Relaxed crystal structures

Zr3Co3In3H2 (P-62m), relaxed in r2SCAN:
{"group": "P-62m", "cell": {"a": 7.364, "c": 3.471}, "sites": [["Zr", "3f", 0.3968, 0, 0], ["Co", "1a", 0, 0, 0], ["Co", "2d", "1/3", "2/3", 0.5], ["In", "3g", 0.734, 0, 0.5], ["H", "2c", "1/3", "2/3", 0]]}

Co2ZrIn (Fm-3m), relaxed in r2SCAN:
{"group": "Fm-3m", "cell": {"a": 6.299}, "sites": [["Zr", "4a", 0, 0, 0], ["In", "4b", 0.5, 0.5, 0.5], ["Co", "8c", 0.25, 0.25, 0.25]]}

Zr2Co17 (R-3m), relaxed in r2SCAN:
{"group": "R-3m", "cell": {"a": 8.13, "c": 11.998}, "sites": [["Zr", "6c", 0, 0, 0.3407], ["Co", "6c", 0, 0, 0.0963], ["Co", "9d", 0.5, 0, 0.5], ["Co", "18f", 0.3003, 0, 0], ["Co", "18h", 0.4991, 0.5009, 0.1546]]}

Co9H (I4/mmm), relaxed in r2SCAN:
{"group": "I4/mmm", "cell": {"a": 7.513, "c": 3.543}, "sites": [["Co", "2a", 0, 0, 0], ["Co", "8h", 0.3298, 0.3298, 0], ["Co", "8i", 0.3342, 0, 0], ["H", "2b", 0, 0, 0.5]]}

Co8H (P-3m1), relaxed in r2SCAN:
{"group": "P-3m1", "cell": {"a": 4.994, "c": 4.035}, "sites": [["H", "1a", 0, 0, 0], ["Co", "6i", 0.1699, 0.8301, 0.2577], ["Co", "2d", "1/3", "2/3", 0.7436]]}

Co9H (P-3m1), relaxed in r2SCAN:
{"group": "P-3m1", "cell": {"a": 2.497, "c": 18.529}, "sites": [["H", "1a", 0, 0, 0], ["Co", "2d", "1/3", "2/3", 0.0637], ["Co", "2c", 0, 0, 0.1724], ["Co", "2d", "1/3", "2/3", 0.7184], ["Co", "2d", "1/3", "2/3", 0.3908], ["Co", "1b", 0, 0, 0.5]]}

Co9H (R-3m), relaxed in r2SCAN:
{"group": "R-3m", "cell": {"a": 2.498, "c": 54.866}, "sites": [["H", "3a", 0, 0, 0], ["Co", "6c", 0, 0, 0.3135], ["Co", "6c", 0, 0, 0.3894], ["Co", "6c", 0, 0, 0.093], ["Co", "6c", 0, 0, 0.2035], ["Co", "3b", 0, 0, 0.5]]}
